Relaxed surfaces of In6Se7 (P21/m)

Miller indices refer to the conventional cell with roughly a = 9.5 Å, b = 4.1 Å, c = 17.9 Å, beta = 100.8°. A slab's termination, or an adsorbate's site, needn't be the most stable one. Unless it was free, the lattice is the bulk crystal's, which may come from another functional.

A (102) slab (48 In and 56 Se atoms), relaxed in r2SCAN+rVV10 with the first 48 atoms held:
104
Lattice="8.1293 0 0 0 28.2371 0 0 0 26.1841" pbc="T T F"
Se 3.048 26.868 10.805
Se 7.113 26.868 10.805
In 3.048 7.824 11.235
In 7.113 7.824 11.235
Se 1.016 12.12 11.316
Se 5.081 12.12 11.316
Se 1.016 16.037 11.445
Se 5.081 16.037 11.445
Se 1.016 2.117 11.582
Se 5.081 2.117 11.582
In 3.048 17.895 11.565
In 7.113 17.895 11.565
Se 1.016 19.949 11.722
Se 5.081 19.949 11.722
In 3.048 22.048 11.77
In 7.113 22.048 11.77
In 3.048 10.509 11.964
In 7.113 10.509 11.964
Se 1.016 23.804 11.951
Se 5.081 23.804 11.951
Se 3.048 5.358 12.211
Se 7.113 5.358 12.211
In 3.048 14.237 13
In 7.113 14.237 13
In 1.016 27.323 13.184
In 5.081 27.323 13.184
Se 1.016 7.965 13.973
Se 5.081 7.965 13.973
In 1.016 2.814 14.22
In 5.081 2.814 14.22
Se 3.048 17.756 14.233
Se 7.113 17.756 14.233
In 1.016 19.513 14.414
In 5.081 19.513 14.414
Se 3.048 21.611 14.462
Se 7.113 21.611 14.462
Se 3.048 11.206 14.602
Se 7.113 11.206 14.602
In 1.016 23.666 14.619
In 5.081 23.666 14.619
Se 3.048 25.523 14.74
Se 7.113 25.523 14.74
Se 3.048 1.203 14.868
Se 7.113 1.203 14.868
In 1.016 5.499 14.949
In 5.081 5.499 14.949
Se 1.016 14.692 15.379
Se 5.081 14.692 15.379
In 7.155 7.712 7.382
In 0.868 19.83 7.649
Se 7.538 10.691 7.806
Se 3.504 10.591 7.946
Se 2.223 14.371 7.859
Se 6.345 14.402 7.919
Se 1.022 0.67 8.049
Se 5.088 0.672 8.043
Se 3.05 3.961 8.73
Se 7.115 3.959 8.717
In 1.48 11.914 8.7
In 5.495 12.012 8.65
Se 3.005 17.954 8.811
Se 7.064 18.055 8.81
In 4.419 15.736 8.87
In 0.696 16.169 8.853
Se 3.05 22.094 9.033
Se 7.13 22.107 9.033
In 5.073 23.833 9.048
In 1.036 23.838 9.056
In 1.018 26.62 9.156
In 5.081 26.627 9.158
Se 1.015 7.368 9.545
Se 5.095 7.378 9.544
In 3.057 1.524 9.735
In 7.117 1.513 9.738
In 1.014 4.714 10.378
In 5.087 4.721 10.374
In 3.051 8.609 15.806
In 7.107 8.603 15.811
In 1.008 11.799 16.449
In 5.077 11.81 16.446
Se 7.099 5.946 16.64
Se 3.049 5.955 16.639
In 3.047 14.94 17.028
In 7.113 14.934 17.026
In 3.028 17.723 17.128
In 7.121 17.727 17.136
Se 1.014 19.467 17.151
Se 5.064 19.453 17.151
In 3.369 25.392 17.331
In 7.775 25.825 17.314
Se 5.13 23.505 17.374
Se 1.06 23.606 17.373
In 6.699 1.311 17.534
In 2.584 1.409 17.484
Se 1.014 9.362 17.454
Se 5.079 9.364 17.467
Se 3.043 12.653 18.135
Se 7.106 12.651 18.141
Se 0.56 2.732 18.238
Se 1.842 27.189 18.325
Se 5.849 27.158 18.265
Se 4.656 2.632 18.378
In 3.197 21.731 18.535
In 5.039 5.612 18.802
